Relaxed structures from a DFT study of the etch step (*O)3Si(OH) + HF(g) + NH3(g) → (*O)2SiF(OH) + *OH + NH3(g) (HF breaking the Si-O back bond, with NH3 as the proton's relay) on α-quartz SiO2(10-10) with 7.6 vicinal silanols per nm²

They can include metastable forms, forms that only their symmetry keeps from distorting, and reference structures, such as a clean host or a free molecule. Many lattices were held, and may come from another functional. Learned potentials proposed many of the starting structures, and made any amorphous part.

A slab (1 F, 24 H, 1 N, 70 O and 30 Si atoms), relaxed in r2SCAN+rVV10 with the first 50 atoms held:
126
Lattice="11.1211 0 0 0.9374 11.7659 0 0 0 25" pbc="T T F"
O 2.27 1.44 6
O 9.13 3.794 6
O 4.869 6.147 6
O 11.729 8.5 6
O 7.468 10.853 6
H 9.507 0.821 6.15
H 1.326 1.627 6.058
H 5.245 3.174 6.15
H 8.186 3.98 6.058
H 0.985 5.527 6.15
H 3.925 6.333 6.058
H 7.845 7.88 6.15
H 10.785 8.686 6.058
H 3.584 10.234 6.15
H 6.524 11.04 6.058
O 10.154 1.363 6.607
O 5.893 3.716 6.607
O 1.633 6.069 6.607
O 8.493 8.422 6.607
O 4.232 10.776 6.607
Si 2.844 0.477 7.166
Si 9.704 2.83 7.166
Si 5.443 5.183 7.166
Si 1.182 7.536 7.166
Si 8.042 9.889 7.166
O 4.239 1.069 7.729
O 11.099 3.422 7.729
O 6.838 5.776 7.729
O 2.577 8.129 7.729
O 9.437 10.482 7.729
O 1.736 0.404 8.335
O 8.596 2.757 8.335
O 4.335 5.111 8.335
O 11.195 7.464 8.335
O 6.935 9.817 8.335
O 6.589 1.14 8.897
O 2.328 3.493 8.897
O 9.188 5.846 8.897
O 4.928 8.199 8.897
O 11.788 10.553 8.897
Si 5.005 1.33 9.123
Si 0.744 3.684 9.123
Si 7.604 6.037 9.123
Si 3.343 8.39 9.123
Si 10.203 10.743 9.123
Si 8.002 1.723 9.425
Si 3.741 4.076 9.425
Si 10.601 6.429 9.425
Si 6.34 8.782 9.425
Si 2.079 11.135 9.425
O 4.751 2.841 9.648
O 3.083 9.896 9.644
O 9.006 0.483 9.652
O 0.483 5.189 9.656
O 7.341 7.54 9.659
O 4.454 0.288 10.221
O 11.326 2.635 10.221
O 7.079 4.991 10.233
O 2.762 7.336 10.202
O 9.638 9.693 10.222
O 0.94 0.15 10.818
O 7.828 2.509 10.824
O 3.541 4.858 10.815
O 10.372 7.204 10.82
O 6.119 9.569 10.819
Si 0.718 1.644 11.384
Si 7.514 3.983 11.409
Si 3.161 6.321 11.38
Si 10.087 8.687 11.403
Si 5.772 11.041 11.423
O 2.105 2.206 12.003
O 4.47 6.883 12.144
O 11.448 9.241 12.063
O 7.132 11.579 12.138
O 8.843 4.534 12.164
O 6.257 3.88 12.416
O 1.9 6.157 12.374
O 4.506 10.961 12.406
O 10.695 1.606 12.514
O 8.885 8.576 12.49
O 8.685 0.003 13.058
O 2.766 9.354 13.101
O 6.857 6.965 13.264
Si 7.123 0.197 13.394
O 4.373 2.272 13.372
Si 2.781 2.481 13.449
Si 1.21 9.574 13.38
O 11.155 4.672 13.519
Si 5.287 7.286 13.454
Si 10.098 0.576 13.609
Si 5.821 2.927 13.648
Si 9.557 4.879 13.573
Si 1.53 5.268 13.676
Si 8.283 7.641 13.669
O 6.894 1.741 13.824
Si 4.132 10.121 13.788
O 0.902 11.095 13.838
O 2.549 4.034 13.855
O 5.155 8.824 13.888
O 9.302 6.424 13.969
O 2.179 1.489 14.594
O 0.718 8.559 14.594
F 5.253 11.178 14.641
O 7.742 11.02 14.691
H 1.251 1.605 14.842
O 9.002 3.896 14.758
H 3.775 6.27 14.826
O 4.749 6.388 14.757
H 6.762 11.033 14.834
H 1.43 7.087 14.944
H 10.925 8.635 14.892
H 8.084 9.48 14.905
O 10.044 1.353 15.029
H 9.649 2.248 15.017
O 5.945 3.81 15.013
H 8.053 3.922 14.968
H 5.522 4.689 14.986
O 1.829 6.183 14.991
O 8.161 8.495 15.04
O 3.301 10.172 15.318
H 3.364 11.066 15.679
H 4.914 7.675 16.148
H 4.346 9.284 16.184
H 6.012 8.891 16.283
N 5.079 8.599 16.587
H 5.033 8.536 17.599

A slab (1 F, 24 H, 1 N, 70 O and 30 Si atoms), relaxed in r2SCAN+rVV10 with the first 50 atoms held:
126
Lattice="11.1211 0 0 0.9374 11.7659 0 0 0 25" pbc="T T F"
O 2.27 1.44 6
O 9.13 3.794 6
O 4.869 6.147 6
O 11.729 8.5 6
O 7.468 10.853 6
H 9.507 0.821 6.15
H 1.326 1.627 6.058
H 5.245 3.174 6.15
H 8.186 3.98 6.058
H 0.985 5.527 6.15
H 3.925 6.333 6.058
H 7.845 7.88 6.15
H 10.785 8.686 6.058
H 3.584 10.234 6.15
H 6.524 11.04 6.058
O 10.154 1.363 6.607
O 5.893 3.716 6.607
O 1.633 6.069 6.607
O 8.493 8.422 6.607
O 4.232 10.776 6.607
Si 2.844 0.477 7.166
Si 9.704 2.83 7.166
Si 5.443 5.183 7.166
Si 1.182 7.536 7.166
Si 8.042 9.889 7.166
O 4.239 1.069 7.729
O 11.099 3.422 7.729
O 6.838 5.776 7.729
O 2.577 8.129 7.729
O 9.437 10.482 7.729
O 1.736 0.404 8.335
O 8.596 2.757 8.335
O 4.335 5.111 8.335
O 11.195 7.464 8.335
O 6.935 9.817 8.335
O 6.589 1.14 8.897
O 2.328 3.493 8.897
O 9.188 5.846 8.897
O 4.928 8.199 8.897
O 11.788 10.553 8.897
Si 5.005 1.33 9.123
Si 0.744 3.684 9.123
Si 7.604 6.037 9.123
Si 3.343 8.39 9.123
Si 10.203 10.743 9.123
Si 8.002 1.723 9.425
Si 3.741 4.076 9.425
Si 10.601 6.429 9.425
Si 6.34 8.782 9.425
Si 2.079 11.135 9.425
O 0.486 5.19 9.648
O 3.08 9.895 9.645
O 9.007 0.483 9.651
O 4.747 2.839 9.652
O 7.345 7.541 9.658
O 4.449 0.294 10.243
O 0.236 2.641 10.232
O 7.01 4.979 10.193
O 2.785 7.344 10.218
O 9.655 9.683 10.209
O 0.982 0.176 10.816
O 7.78 2.494 10.817
O 3.55 4.874 10.821
O 10.391 7.191 10.822
O 6.106 9.561 10.815
Si 0.728 1.658 11.41
Si 7.447 3.972 11.368
Si 3.248 6.357 11.396
Si 10.136 8.687 11.379
Si 5.724 11.013 11.439
O 8.792 4.558 12.037
O 11.532 9.206 12.001
O 2.075 2.234 12.124
O 4.599 6.927 12.098
O 7.066 11.53 12.192
O 6.237 3.855 12.429
O 4.441 10.843 12.405
O 10.639 1.619 12.467
O 2.029 6.256 12.46
O 8.945 8.602 12.464
O 9.596 11.746 13.008
O 11.173 4.55 13.138
O 2.735 9.193 13.343
Si 7.105 0.13 13.416
Si 9.599 4.826 13.398
O 6.956 7.091 13.354
Si 1.174 9.562 13.386
O 4.353 2.373 13.516
Si 5.358 7.289 13.476
Si 10.068 0.566 13.551
Si 2.758 2.572 13.557
Si 1.422 5.276 13.593
Si 5.861 2.917 13.701
Si 8.449 7.648 13.673
O 0.919 11.117 13.709
O 6.866 1.675 13.837
O 9.429 6.372 13.827
O 2.551 4.162 13.917
Si 4.148 10.129 13.88
O 5.082 8.754 14.066
H 4.107 5.597 14.328
O 9.096 3.849 14.606
O 4.815 6.196 14.615
O 11.611 8.653 14.6
F 5.374 11.134 14.586
O 7.839 10.929 14.715
O 2.164 1.658 14.754
H 0.736 6.994 14.803
H 10.677 8.81 14.833
H 1.208 1.578 14.885
H 8.166 3.908 14.894
H 6.877 10.882 14.922
O 10.036 1.305 14.991
H 9.673 2.214 14.979
O 6.146 3.799 15.045
H 5.807 4.713 15.033
O 1.185 6.125 14.961
H 2.861 8.293 15.04
H 8.348 9.414 15.009
O 8.634 8.465 15.058
O 3.228 10.542 15.226
H 3.573 11.341 15.639
H 2.324 7.087 16.037
N 2.96 7.898 15.995
H 3.928 7.595 16.1
H 2.721 8.654 16.633

A slab (1 F, 24 H, 1 N, 70 O and 30 Si atoms), relaxed in r2SCAN+rVV10 with the first 50 atoms held:
126
Lattice="11.1211 0 0 0.9374 11.7659 0 0 0 25" pbc="T T F"
O 2.27 1.44 6
O 9.13 3.794 6
O 4.869 6.147 6
O 11.729 8.5 6
O 7.468 10.853 6
H 9.507 0.821 6.15
H 1.326 1.627 6.058
H 5.245 3.174 6.15
H 8.186 3.98 6.058
H 0.985 5.527 6.15
H 3.925 6.333 6.058
H 7.845 7.88 6.15
H 10.785 8.686 6.058
H 3.584 10.234 6.15
H 6.524 11.04 6.058
O 10.154 1.363 6.607
O 5.893 3.716 6.607
O 1.633 6.069 6.607
O 8.493 8.422 6.607
O 4.232 10.776 6.607
Si 2.844 0.477 7.166
Si 9.704 2.83 7.166
Si 5.443 5.183 7.166
Si 1.182 7.536 7.166
Si 8.042 9.889 7.166
O 4.239 1.069 7.729
O 11.099 3.422 7.729
O 6.838 5.776 7.729
O 2.577 8.129 7.729
O 9.437 10.482 7.729
O 1.736 0.404 8.335
O 8.596 2.757 8.335
O 4.335 5.111 8.335
O 11.195 7.464 8.335
O 6.935 9.817 8.335
O 6.589 1.14 8.897
O 2.328 3.493 8.897
O 9.188 5.846 8.897
O 4.928 8.199 8.897
O 11.788 10.553 8.897
Si 5.005 1.33 9.123
Si 0.744 3.684 9.123
Si 7.604 6.037 9.123
Si 3.343 8.39 9.123
Si 10.203 10.743 9.123
Si 8.002 1.723 9.425
Si 3.741 4.076 9.425
Si 10.601 6.429 9.425
Si 6.34 8.782 9.425
Si 2.079 11.135 9.425
O 9.011 0.486 9.646
O 3.089 9.899 9.642
O 4.743 2.835 9.65
O 0.48 5.187 9.651
O 7.343 7.542 9.658
O 0.238 2.63 10.235
O 7.016 4.984 10.198
O 2.762 7.348 10.206
O 9.619 9.688 10.201
O 4.501 0.302 10.272
O 0.998 0.161 10.819
O 7.771 2.493 10.816
O 3.576 4.898 10.81
O 10.357 7.197 10.814
O 6.122 9.569 10.82
Si 0.813 1.659 11.388
Si 7.409 3.964 11.377
Si 3.154 6.348 11.406
Si 9.986 8.661 11.389
Si 5.857 11.038 11.442
O 2.21 2.242 11.983
O 8.727 4.522 12.118
O 4.4 6.996 12.219
O 11.267 9.211 12.182
O 7.208 11.505 12.207
O 1.845 6.151 12.326
O 6.149 3.829 12.375
O 8.705 8.517 12.367
O 4.652 10.96 12.53
O 10.887 1.618 12.595
O 8.758 0.223 12.831
O 11.066 4.586 13.307
Si 7.25 0.26 13.375
O 6.757 7.027 13.377
Si 2.735 2.596 13.478
Si 9.489 4.842 13.497
Si 10.14 0.599 13.597
O 4.315 2.321 13.553
Si 1.37 5.296 13.608
Si 5.184 7.33 13.584
Si 8.24 7.623 13.637
O 2.29 8.771 13.626
Si 0.821 9.429 13.633
Si 5.792 2.958 13.694
O 6.834 1.741 13.857
O 2.47 4.138 13.86
O 9.252 6.39 13.875
O 11.915 11.027 13.897
O 5.045 8.861 14.093
Si 4.63 10.414 14.054
O 2.018 1.657 14.615
H 2.577 8.565 14.566
O 8.965 3.88 14.708
O 8.295 11.1 14.731
O 4.68 6.321 14.776
O 11.177 8.618 14.835
F 5.816 11.205 14.799
H 1.101 1.859 14.86
H 8.272 9.492 14.863
H 3.157 11.757 14.94
O 10.012 1.37 15.015
H 9.603 2.261 14.99
O 6.022 3.887 15.006
H 8.033 3.963 14.982
H 5.543 4.742 15.024
O 1.352 6.167 14.966
H 3.74 6.365 15.012
H 0.835 7.002 14.969
O 8.366 8.515 14.983
H 10.223 8.69 15.025
O 3.374 10.8 14.963
H 7.572 11.267 15.348
N 2.881 8.332 16.305
H 3.846 8.307 16.619
H 2.494 9.216 16.619
H 2.38 7.583 16.772

A slab (1 F, 24 H, 1 N, 70 O and 30 Si atoms), relaxed in r2SCAN+rVV10 with the first 50 atoms held:
126
Lattice="11.1211 0 0 0.9374 11.7659 0 0 0 25" pbc="T T F"
O 2.27 1.44 6
O 9.13 3.794 6
O 4.869 6.147 6
O 11.729 8.5 6
O 7.468 10.853 6
H 9.507 0.821 6.15
H 1.326 1.627 6.058
H 5.245 3.174 6.15
H 8.186 3.98 6.058
H 0.985 5.527 6.15
H 3.925 6.333 6.058
H 7.845 7.88 6.15
H 10.785 8.686 6.058
H 3.584 10.234 6.15
H 6.524 11.04 6.058
O 10.154 1.363 6.607
O 5.893 3.716 6.607
O 1.633 6.069 6.607
O 8.493 8.422 6.607
O 4.232 10.776 6.607
Si 2.844 0.477 7.166
Si 9.704 2.83 7.166
Si 5.443 5.183 7.166
Si 1.182 7.536 7.166
Si 8.042 9.889 7.166
O 4.239 1.069 7.729
O 11.099 3.422 7.729
O 6.838 5.776 7.729
O 2.577 8.129 7.729
O 9.437 10.482 7.729
O 1.736 0.404 8.335
O 8.596 2.757 8.335
O 4.335 5.111 8.335
O 11.195 7.464 8.335
O 6.935 9.817 8.335
O 6.589 1.14 8.897
O 2.328 3.493 8.897
O 9.188 5.846 8.897
O 4.928 8.199 8.897
O 11.788 10.553 8.897
Si 5.005 1.33 9.123
Si 0.744 3.684 9.123
Si 7.604 6.037 9.123
Si 3.343 8.39 9.123
Si 10.203 10.743 9.123
Si 8.002 1.723 9.425
Si 3.741 4.076 9.425
Si 10.601 6.429 9.425
Si 6.34 8.782 9.425
Si 2.079 11.135 9.425
O 9.008 0.483 9.653
O 4.745 2.837 9.651
O 0.482 5.188 9.655
O 7.344 7.543 9.653
O 3.084 9.895 9.652
O 4.46 0.285 10.231
O 11.329 2.631 10.216
O 7.06 4.992 10.225
O 2.769 7.339 10.206
O 9.62 9.689 10.202
O 0.956 0.15 10.822
O 7.818 2.514 10.818
O 3.538 4.862 10.816
O 10.384 7.21 10.818
O 6.13 9.563 10.822
Si 0.68 1.638 11.393
Si 7.476 3.98 11.409
Si 3.167 6.326 11.391
Si 10.037 8.682 11.39
Si 5.85 11.045 11.413
O 2.044 2.196 12.068
O 11.364 9.274 12.095
O 7.213 11.598 12.084
O 8.791 4.548 12.17
O 4.468 6.907 12.156
O 6.205 3.859 12.395
O 1.892 6.186 12.371
O 8.802 8.554 12.422
O 10.597 1.576 12.455
O 4.64 10.952 12.482
O 2.644 9.321 13.176
O 9.576 11.756 13.238
O 6.839 6.973 13.316
O 4.329 2.29 13.426
Si 1.078 9.605 13.429
Si 7.049 0.201 13.456
Si 2.74 2.537 13.489
O 11.125 4.669 13.454
Si 5.262 7.23 13.517
Si 10.07 0.618 13.648
Si 9.531 4.896 13.565
Si 4.051 9.998 13.647
Si 5.789 2.952 13.676
Si 1.478 5.307 13.669
Si 8.274 7.656 13.667
O 6.853 1.756 13.844
O 2.516 4.089 13.861
O 9.309 6.449 13.947
O 5.068 8.776 13.946
O 0.911 11.15 13.85
O 7.43 11.017 14.636
O 2.132 1.578 14.667
O 4.748 6.267 14.74
O 11.705 8.638 14.661
O 8.993 3.923 14.761
H 1.203 1.686 14.933
H 7.956 9.505 14.866
O 10.149 1.453 15.031
H 9.708 2.329 15.045
O 5.954 3.844 15.016
H 8.05 3.955 15.005
H 5.505 4.716 15.023
O 1.693 6.209 14.998
H 3.8 6.281 14.966
H 1.278 7.099 14.987
O 8.249 8.562 15.002
H 10.8 8.735 14.987
O 3.893 10.792 15.043
H 3.601 11.728 15.005
H 7.375 11.371 15.598
H 6.249 8.887 16.526
H 4.957 9.917 16.456
N 5.759 9.628 17.023
F 7.192 11.567 17.006
H 6.519 10.649 17.107
H 5.439 9.272 17.915

A slab (1 F, 24 H, 1 N, 70 O and 30 Si atoms), relaxed in r2SCAN+rVV10 with the first 50 atoms held:
126
Lattice="11.1211 0 0 0.9374 11.7659 0 0 0 25" pbc="T T F"
O 2.27 1.44 6
O 9.13 3.794 6
O 4.869 6.147 6
O 11.729 8.5 6
O 7.468 10.853 6
H 9.507 0.821 6.15
H 1.326 1.627 6.058
H 5.245 3.174 6.15
H 8.186 3.98 6.058
H 0.985 5.527 6.15
H 3.925 6.333 6.058
H 7.845 7.88 6.15
H 10.785 8.686 6.058
H 3.584 10.234 6.15
H 6.524 11.04 6.058
O 10.154 1.363 6.607
O 5.893 3.716 6.607
O 1.633 6.069 6.607
O 8.493 8.422 6.607
O 4.232 10.776 6.607
Si 2.844 0.477 7.166
Si 9.704 2.83 7.166
Si 5.443 5.183 7.166
Si 1.182 7.536 7.166
Si 8.042 9.889 7.166
O 4.239 1.069 7.729
O 11.099 3.422 7.729
O 6.838 5.776 7.729
O 2.577 8.129 7.729
O 9.437 10.482 7.729
O 1.736 0.404 8.335
O 8.596 2.757 8.335
O 4.335 5.111 8.335
O 11.195 7.464 8.335
O 6.935 9.817 8.335
O 6.589 1.14 8.897
O 2.328 3.493 8.897
O 9.188 5.846 8.897
O 4.928 8.199 8.897
O 11.788 10.553 8.897
Si 5.005 1.33 9.123
Si 0.744 3.684 9.123
Si 7.604 6.037 9.123
Si 3.343 8.39 9.123
Si 10.203 10.743 9.123
Si 8.002 1.723 9.425
Si 3.741 4.076 9.425
Si 10.601 6.429 9.425
Si 6.34 8.782 9.425
Si 2.079 11.135 9.425
O 9.008 0.483 9.653
O 4.745 2.837 9.651
O 0.482 5.188 9.655
O 7.344 7.542 9.653
O 3.084 9.895 9.652
O 4.461 0.285 10.232
O 11.327 2.63 10.215
O 7.059 4.992 10.225
O 2.771 7.339 10.207
O 9.619 9.689 10.201
O 0.956 0.15 10.822
O 7.818 2.514 10.818
O 3.538 4.862 10.816
O 10.383 7.21 10.818
O 6.131 9.564 10.822
Si 0.675 1.637 11.392
Si 7.475 3.98 11.409
Si 3.168 6.325 11.393
Si 10.034 8.681 11.389
Si 5.852 11.046 11.413
O 2.035 2.196 12.074
O 11.362 9.275 12.093
O 7.215 11.599 12.085
O 8.79 4.549 12.17
O 4.469 6.904 12.159
O 10.584 1.57 12.446
O 6.206 3.857 12.397
O 1.893 6.186 12.372
O 8.801 8.554 12.422
O 4.64 10.954 12.481
O 2.642 9.319 13.17
O 6.839 6.977 13.323
O 9.572 11.753 13.256
O 4.325 2.29 13.422
Si 1.077 9.605 13.426
Si 7.043 0.2 13.462
Si 2.737 2.538 13.492
O 11.124 4.669 13.453
Si 5.261 7.232 13.52
Si 10.07 0.617 13.649
Si 9.531 4.897 13.564
Si 4.047 9.999 13.643
Si 5.785 2.951 13.677
Si 1.477 5.307 13.669
Si 8.276 7.659 13.67
O 0.912 11.15 13.846
O 6.847 1.754 13.851
O 2.515 4.09 13.863
O 9.31 6.45 13.947
O 5.063 8.778 13.946
O 7.417 11.014 14.638
O 2.133 1.581 14.674
O 4.747 6.271 14.745
O 11.703 8.64 14.659
O 8.993 3.923 14.76
H 1.202 1.685 14.935
H 7.957 9.505 14.876
O 10.167 1.459 15.027
H 9.722 2.332 15.044
O 5.946 3.844 15.017
H 8.05 3.953 15.004
H 5.5 4.717 15.022
O 1.689 6.21 14.998
H 3.799 6.284 14.97
H 1.274 7.099 14.985
O 8.26 8.565 15.005
H 10.795 8.733 14.98
O 3.881 10.791 15.039
H 3.594 11.729 15.002
H 7.299 11.381 15.586
H 4.882 9.861 16.468
H 6.208 8.876 16.553
N 5.693 9.607 17.039
F 7.034 11.611 16.985
H 6.411 10.671 17.101
H 5.385 9.253 17.937

A slab (1 F, 24 H, 1 N, 70 O and 30 Si atoms), relaxed in r2SCAN+rVV10 with the first 50 atoms held:
126
Lattice="11.1211 0 0 0.9374 11.7659 0 0 0 25" pbc="T T F"
O 2.27 1.44 6
O 9.13 3.794 6
O 4.869 6.147 6
O 11.729 8.5 6
O 7.468 10.853 6
H 9.507 0.821 6.15
H 1.326 1.627 6.058
H 5.245 3.174 6.15
H 8.186 3.98 6.058
H 0.985 5.527 6.15
H 3.925 6.333 6.058
H 7.845 7.88 6.15
H 10.785 8.686 6.058
H 3.584 10.234 6.15
H 6.524 11.04 6.058
O 10.154 1.363 6.607
O 5.893 3.716 6.607
O 1.633 6.069 6.607
O 8.493 8.422 6.607
O 4.232 10.776 6.607
Si 2.844 0.477 7.166
Si 9.704 2.83 7.166
Si 5.443 5.183 7.166
Si 1.182 7.536 7.166
Si 8.042 9.889 7.166
O 4.239 1.069 7.729
O 11.099 3.422 7.729
O 6.838 5.776 7.729
O 2.577 8.129 7.729
O 9.437 10.482 7.729
O 1.736 0.404 8.335
O 8.596 2.757 8.335
O 4.335 5.111 8.335
O 11.195 7.464 8.335
O 6.935 9.817 8.335
O 6.589 1.14 8.897
O 2.328 3.493 8.897
O 9.188 5.846 8.897
O 4.928 8.199 8.897
O 11.788 10.553 8.897
Si 5.005 1.33 9.123
Si 0.744 3.684 9.123
Si 7.604 6.037 9.123
Si 3.343 8.39 9.123
Si 10.203 10.743 9.123
Si 8.002 1.723 9.425
Si 3.741 4.076 9.425
Si 10.601 6.429 9.425
Si 6.34 8.782 9.425
Si 2.079 11.135 9.425
O 9.004 0.482 9.655
O 4.743 2.834 9.655
O 0.482 5.188 9.653
O 7.348 7.544 9.651
O 3.087 9.897 9.651
O 4.452 0.28 10.22
O 11.322 2.634 10.22
O 7.03 4.982 10.198
O 2.769 7.342 10.216
O 9.661 9.695 10.225
O 0.947 0.153 10.819
O 7.799 2.51 10.817
O 3.522 4.86 10.817
O 10.409 7.214 10.822
O 6.157 9.564 10.821
Si 0.624 1.627 11.403
Si 7.443 3.982 11.389
Si 3.203 6.335 11.405
Si 10.136 8.698 11.399
Si 5.851 11.043 11.392
O 1.956 2.169 12.146
O 8.752 4.574 12.128
O 4.556 6.926 12.068
O 11.501 9.27 12.063
O 7.205 11.617 12.074
O 10.48 1.519 12.4
O 6.171 3.861 12.375
O 1.998 6.223 12.472
O 8.95 8.625 12.489
O 4.639 10.927 12.452
O 6.937 7.015 13.142
O 11.134 4.628 13.25
O 4.294 2.29 13.411
Si 5.358 7.214 13.436
O 2.693 9.365 13.367
O 9.528 11.697 13.39
Si 7.007 0.214 13.462
Si 2.702 2.525 13.537
Si 9.565 4.888 13.487
Si 1.105 9.618 13.465
Si 8.343 7.65 13.631
Si 10.041 0.612 13.666
Si 5.749 2.97 13.662
Si 1.443 5.295 13.689
Si 4.153 9.986 13.676
O 6.812 1.763 13.833
O 2.455 4.059 13.933
O 9.358 6.433 13.922
O 5.175 8.761 13.902
O 0.909 11.169 13.851
O 4.861 6.226 14.611
O 2.181 1.519 14.725
O 9.046 3.908 14.693
O 11.647 8.673 14.665
O 7.339 11.038 14.665
H 7.938 9.443 14.889
H 6.395 11.151 14.868
O 10.178 1.483 15.019
H 1.253 1.585 15.006
H 9.761 2.374 15.012
O 5.918 3.849 15.002
H 8.112 3.963 14.961
H 5.505 4.75 14.965
H 1.086 7.043 15.038
O 8.238 8.513 15.006
H 10.731 8.783 14.952
O 4.29 10.869 15.041
H 3.847 11.751 15.029
O 1.339 6.103 15.065
H 4.442 6.611 15.45
H 6.556 8.723 16.48
H 5.305 9.804 16.555
F 4.027 7.25 16.715
H 4.788 8.012 16.887
N 5.711 8.976 16.991
H 5.967 9.197 17.947

A slab (1 F, 24 H, 1 N, 70 O and 30 Si atoms), relaxed in r2SCAN+rVV10 with the first 50 atoms held:
126
Lattice="11.1211 0 0 0.9374 11.7659 0 0 0 25" pbc="T T F"
O 2.27 1.44 6
O 9.13 3.794 6
O 4.869 6.147 6
O 11.729 8.5 6
O 7.468 10.853 6
H 9.507 0.821 6.15
H 1.326 1.627 6.058
H 5.245 3.174 6.15
H 8.186 3.98 6.058
H 0.985 5.527 6.15
H 3.925 6.333 6.058
H 7.845 7.88 6.15
H 10.785 8.686 6.058
H 3.584 10.234 6.15
H 6.524 11.04 6.058
O 10.154 1.363 6.607
O 5.893 3.716 6.607
O 1.633 6.069 6.607
O 8.493 8.422 6.607
O 4.232 10.776 6.607
Si 2.844 0.477 7.166
Si 9.704 2.83 7.166
Si 5.443 5.183 7.166
Si 1.182 7.536 7.166
Si 8.042 9.889 7.166
O 4.239 1.069 7.729
O 11.099 3.422 7.729
O 6.838 5.776 7.729
O 2.577 8.129 7.729
O 9.437 10.482 7.729
O 1.736 0.404 8.335
O 8.596 2.757 8.335
O 4.335 5.111 8.335
O 11.195 7.464 8.335
O 6.935 9.817 8.335
O 6.589 1.14 8.897
O 2.328 3.493 8.897
O 9.188 5.846 8.897
O 4.928 8.199 8.897
O 11.788 10.553 8.897
Si 5.005 1.33 9.123
Si 0.744 3.684 9.123
Si 7.604 6.037 9.123
Si 3.343 8.39 9.123
Si 10.203 10.743 9.123
Si 8.002 1.723 9.425
Si 3.741 4.076 9.425
Si 10.601 6.429 9.425
Si 6.34 8.782 9.425
Si 2.079 11.135 9.425
O 9.008 0.483 9.653
O 4.745 2.836 9.65
O 0.483 5.188 9.655
O 7.344 7.543 9.653
O 3.084 9.895 9.652
O 4.462 0.285 10.233
O 11.328 2.631 10.216
O 7.059 4.992 10.224
O 2.771 7.34 10.207
O 9.619 9.689 10.201
O 0.957 0.151 10.822
O 7.817 2.514 10.817
O 3.539 4.863 10.816
O 10.384 7.21 10.817
O 6.13 9.563 10.821
Si 0.676 1.637 11.393
Si 7.472 3.98 11.408
Si 3.168 6.326 11.392
Si 10.033 8.681 11.389
Si 5.846 11.044 11.414
O 2.037 2.197 12.074
O 11.359 9.275 12.096
O 7.206 11.593 12.096
O 8.785 4.549 12.172
O 4.469 6.908 12.158
O 10.587 1.572 12.449
O 6.199 3.856 12.392
O 1.893 6.186 12.372
O 8.797 8.552 12.419
O 4.628 10.948 12.475
O 2.635 9.315 13.181
O 9.57 11.756 13.248
O 6.837 6.979 13.326
O 4.323 2.292 13.43
Si 1.069 9.604 13.432
Si 7.042 0.202 13.466
Si 2.735 2.54 13.494
O 11.121 4.671 13.451
Si 5.258 7.234 13.521
Si 10.066 0.618 13.648
Si 9.528 4.898 13.565
Si 4.041 9.998 13.644
Si 5.784 2.954 13.676
Si 1.474 5.309 13.669
Si 8.274 7.66 13.67
O 6.847 1.758 13.848
O 0.907 11.15 13.85
O 2.512 4.091 13.865
O 9.308 6.451 13.947
O 5.061 8.78 13.947
O 2.127 1.582 14.674
O 4.742 6.272 14.743
O 11.69 8.64 14.663
O 7.427 11.022 14.651
O 8.991 3.924 14.762
H 1.197 1.687 14.936
H 7.96 9.509 14.877
O 10.154 1.458 15.028
H 9.712 2.334 15.043
O 5.952 3.851 15.012
H 8.049 3.954 15.006
H 5.502 4.722 15.02
O 1.685 6.212 14.998
H 3.794 6.285 14.968
H 1.268 7.1 14.989
O 8.264 8.568 15.003
H 10.781 8.733 14.982
O 3.882 10.798 15.037
H 3.59 11.735 14.998
H 7.356 11.383 15.609
H 4.925 9.941 16.448
H 6.204 8.898 16.575
N 5.712 9.658 17.04
F 7.145 11.597 17.013
H 6.475 10.68 17.117
H 5.367 9.328 17.933
